Relaxed surfaces of Y3VO6 (Cmc21)

Miller indices refer to the conventional cell with roughly a = 8.8 Å, b = 11.2 Å, c = 5.4 Å. A slab's termination, or an adsorbate's site, needn't be the most stable one. Unless it was free, the lattice is the bulk crystal's, which may come from another functional.

A (110) slab (24 O, 4 V and 12 Y atoms, net moment 8 μB), relaxed in r2SCAN+U with the first 20 atoms held:
40
Lattice="5.4668 0 0 0 7.0909 0 0 0 28.571" pbc="T T F"
O 4.572 5.672 10.114
Y 3.27 3.644 10.285
O 4.51 1.725 10.57
O 1.776 2.019 10.805
Y 3.02 0.154 10.967
O 2 5.224 11.545
V 0.118 5.417 11.699
O 4.572 3.928 12.3
Y 0.287 1.981 12.424
O 4.676 6.742 12.756
O 1.942 0.349 13.312
Y 3.02 5.11 13.644
O 1.838 3.162 13.769
V 2.851 1.674 14.369
O 4.733 1.867 14.524
Y 0.287 6.936 15.101
O 4.51 5.072 15.264
O 1.776 5.366 15.498
Y 0.537 3.447 15.784
O 1.838 1.419 15.954
O 2.03 5.57 6.591
O 1.92 1.678 6.844
Y 2.823 3.59 6.891
V 2.796 0.085 7.286
O 4.62 0.207 7.648
O 4.509 3.571 8.163
Y 0.342 5.498 8.255
O 1.724 3.763 8.701
Y 0.509 1.817 8.816
O 1.814 6.996 9.015
O 4.547 0.095 17.053
Y 3.242 5.275 17.253
O 4.457 3.328 17.368
Y 3.076 1.594 17.813
O 1.776 3.521 17.906
O 1.887 6.885 18.42
V 0.063 7.006 18.783
Y 0.089 3.502 19.177
O 4.654 5.414 19.227
O 4.764 1.522 19.478

A (110) slab with H added as an adsorbate (1 H, 24 O, 4 V and 12 Y atoms, net moment 9 μB), relaxed in r2SCAN+U with the first 12 atoms held:
41
Lattice="5.4668 0 0 0 7.0909 0 0 0 28.571" pbc="T T F"
O 2.03 5.57 6.592
O 1.92 1.678 6.846
Y 2.823 3.59 6.893
V 2.796 0.085 7.287
O 4.62 0.207 7.65
O 4.509 3.571 8.164
Y 0.342 5.498 8.256
O 1.724 3.763 8.702
Y 0.509 1.817 8.817
O 1.814 6.996 9.017
O 4.572 5.672 10.116
Y 3.27 3.644 10.286
O 4.516 1.766 10.514
O 1.777 2.015 10.812
Y 3.029 0.165 10.889
O 1.995 5.251 11.515
V 0.114 5.43 11.713
O 4.549 3.935 12.301
Y 0.289 1.987 12.407
O 4.653 6.783 12.703
O 1.926 0.348 13.334
Y 3.022 5.175 13.623
O 1.829 3.204 13.737
V 2.857 1.713 14.313
O 4.742 1.881 14.536
O 4.522 5.136 15.225
Y 0.3 6.983 15.19
O 1.793 5.367 15.526
Y 0.553 3.485 15.751
O 1.87 1.488 15.915
O 4.617 0.1 17.124
Y 3.25 5.302 17.197
O 4.486 3.405 17.384
Y 3.083 1.636 17.837
O 1.782 3.59 17.88
O 2.054 6.81 18.461
V 0.285 0.131 18.799
Y 0.105 3.437 19.187
O 4.586 1.617 19.545
O 4.57 5.459 19.455
H 3.84 5.827 19.966

A (110) slab with H added as an adsorbate (1 H, 24 O, 4 V and 12 Y atoms, net moment 9 μB), relaxed in r2SCAN+U with the first 12 atoms held:
41
Lattice="5.4668 0 0 0 7.0909 0 0 0 28.571" pbc="T T F"
O 2.03 5.57 6.592
O 1.92 1.678 6.846
Y 2.823 3.59 6.893
V 2.796 0.085 7.287
O 4.62 0.207 7.65
O 4.509 3.571 8.164
Y 0.342 5.498 8.256
O 1.724 3.763 8.702
Y 0.509 1.817 8.817
O 1.814 6.996 9.017
O 4.572 5.672 10.116
Y 3.27 3.644 10.286
O 4.536 1.837 10.499
Y 3.09 0.177 10.806
O 1.787 2 10.845
O 1.995 5.376 11.571
V 0.101 5.441 11.744
O 4.577 3.969 12.425
Y 0.285 1.926 12.458
O 4.58 6.866 12.539
O 1.879 0.416 13.69
O 1.822 3.291 13.68
Y 3.012 5.38 13.689
V 2.851 1.874 14.446
O 4.745 1.871 14.581
O 4.543 5.474 15.292
Y 0.362 3.666 15.479
Y 0.547 0.082 15.733
O 1.828 5.329 15.654
O 1.869 2.03 16.093
O 4.458 0.313 17.29
Y 3.348 5.483 17.305
O 4.579 3.486 17.353
Y 2.968 1.758 18.036
O 1.7 6.974 17.966
O 2.207 3.882 18.931
V 0.055 0.214 19.009
Y 5.453 3.597 19.292
O 4.62 5.566 19.349
H 2.705 4.42 19.569
O 4.481 1.741 19.704

A (110) slab with H added as an adsorbate (1 H, 24 O, 4 V and 12 Y atoms, net moment 9 μB), relaxed in r2SCAN+U with the first 12 atoms held:
41
Lattice="5.4668 0 0 0 7.0909 0 0 0 28.571" pbc="T T F"
O 2.03 5.57 6.592
O 1.92 1.678 6.846
Y 2.823 3.59 6.893
V 2.796 0.085 7.287
O 4.62 0.207 7.65
O 4.509 3.571 8.164
Y 0.342 5.498 8.256
O 1.724 3.763 8.702
Y 0.509 1.817 8.817
O 1.814 6.996 9.017
O 4.572 5.672 10.116
Y 3.27 3.644 10.286
O 4.536 1.813 10.504
Y 3.071 0.172 10.83
O 1.791 2.006 10.835
O 1.974 5.338 11.539
V 0.083 5.433 11.747
Y 0.309 1.957 12.437
O 4.513 3.96 12.394
O 4.536 6.815 12.599
O 1.775 0.344 13.591
O 1.714 3.339 13.691
Y 2.973 5.319 13.65
V 2.908 1.851 14.471
O 4.815 1.843 14.592
O 4.511 5.38 15.289
Y 0.463 0.055 15.412
Y 0.421 3.611 15.465
O 1.811 5.354 15.792
O 1.777 1.897 16.238
O 4.645 0.16 17.323
Y 3.404 5.407 17.281
O 4.651 3.464 17.397
Y 3.205 1.69 17.879
O 1.963 7.004 18.502
O 2.363 3.703 18.982
V 0.169 7.079 19.024
Y 0.162 3.572 19.264
O 4.741 5.462 19.448
O 4.895 1.626 19.63
H 2.853 4.259 19.607

A (110) slab with H added as an adsorbate (1 H, 24 O, 4 V and 12 Y atoms, net moment 7 μB), relaxed in r2SCAN+U with the first 12 atoms held:
41
Lattice="5.4668 0 0 0 7.0909 0 0 0 28.571" pbc="T T F"
O 2.03 5.57 6.592
O 1.92 1.678 6.846
Y 2.823 3.59 6.893
V 2.796 0.085 7.287
O 4.62 0.207 7.65
O 4.509 3.571 8.164
Y 0.342 5.498 8.256
O 1.724 3.763 8.702
Y 0.509 1.817 8.817
O 1.814 6.996 9.017
O 4.572 5.672 10.116
Y 3.27 3.644 10.286
O 4.524 1.803 10.51
Y 3.055 0.178 10.848
O 1.775 2.012 10.835
O 1.997 5.304 11.53
V 0.11 5.434 11.725
O 4.555 3.946 12.359
Y 0.29 1.951 12.45
O 4.604 6.825 12.6
O 1.912 0.385 13.46
Y 3.037 5.278 13.609
O 1.812 3.252 13.716
V 2.867 1.795 14.3
O 4.756 1.862 14.64
O 4.512 5.304 15.341
O 1.8 5.358 15.448
Y 0.438 7.086 15.581
Y 0.479 3.577 15.732
O 1.888 1.739 15.933
Y 3.156 5.353 17.15
O 4.457 0.207 17.42
O 4.396 3.436 17.548
O 1.563 6.863 17.748
O 1.68 3.788 17.822
Y 2.801 1.749 17.922
V 0.145 0.156 18.934
Y 0.176 3.528 19.249
O 1.212 1.611 19.494
H 4.332 1.491 19.604
O 5.27 5.738 19.684

A (110) slab with H added as an adsorbate (1 H, 24 O, 4 V and 12 Y atoms, net moment 9 μB), relaxed in r2SCAN+U with the first 12 atoms held:
41
Lattice="5.4668 0 0 0 7.0909 0 0 0 28.571" pbc="T T F"
O 2.03 5.57 6.592
O 1.92 1.678 6.846
Y 2.823 3.59 6.893
V 2.796 0.085 7.287
O 4.62 0.207 7.65
O 4.509 3.571 8.164
Y 0.342 5.498 8.256
O 1.724 3.763 8.702
Y 0.509 1.817 8.817
O 1.814 6.996 9.017
O 4.572 5.672 10.116
Y 3.27 3.644 10.286
O 4.514 1.769 10.515
O 1.78 2.011 10.811
Y 3.029 0.163 10.893
O 1.999 5.249 11.524
V 0.114 5.425 11.715
O 4.561 3.936 12.303
Y 0.284 1.971 12.404
O 4.662 6.787 12.7
O 1.941 0.353 13.324
Y 3.016 5.176 13.635
O 1.834 3.205 13.748
V 2.856 1.704 14.315
O 4.737 1.877 14.513
O 4.531 5.123 15.229
Y 0.281 6.988 15.205
O 1.802 5.399 15.537
Y 0.564 3.494 15.727
O 1.832 1.468 15.913
O 4.555 0.141 17.113
Y 3.328 5.249 17.21
O 4.459 3.309 17.313
Y 2.999 1.693 17.802
O 1.761 3.605 17.834
O 1.979 6.72 18.593
V 5.417 0.125 18.971
Y 0.062 3.502 19.154
O 4.618 5.414 19.232
H 2.471 6.51 19.401
O 4.427 1.651 19.579

A (110) slab (24 O, 4 V and 12 Y atoms, net moment 8 μB), relaxed in r2SCAN+U with the first 12 atoms held:
40
Lattice="5.4668 0 0 0 7.0909 0 0 0 28.571" pbc="T T F"
O 2.03 5.57 6.592
O 1.92 1.678 6.846
Y 2.823 3.59 6.893
V 2.796 0.085 7.287
O 4.62 0.207 7.65
O 4.509 3.571 8.164
Y 0.342 5.498 8.256
O 1.724 3.763 8.702
Y 0.509 1.817 8.817
O 1.814 6.996 9.017
O 4.572 5.672 10.116
Y 3.27 3.644 10.286
O 4.515 1.774 10.513
O 1.78 2.007 10.813
Y 3.033 0.16 10.887
O 2 5.258 11.523
V 0.116 5.424 11.716
O 4.558 3.937 12.307
Y 0.282 1.971 12.403
O 4.666 6.794 12.691
O 1.939 0.35 13.348
Y 3.022 5.181 13.643
O 1.823 3.22 13.723
V 2.856 1.729 14.3
O 4.741 1.88 14.526
O 4.521 5.146 15.235
Y 0.311 6.986 15.209
O 1.794 5.37 15.555
Y 0.536 3.501 15.715
O 1.854 1.537 15.901
O 4.553 0.121 17.087
O 4.487 3.372 17.343
Y 3.249 5.3 17.279
Y 3.078 1.65 17.787
O 1.814 3.559 17.953
O 1.87 6.946 18.381
V 0.056 7.046 18.819
Y 0.097 3.533 19.17
O 4.66 5.445 19.253
O 4.747 1.565 19.48
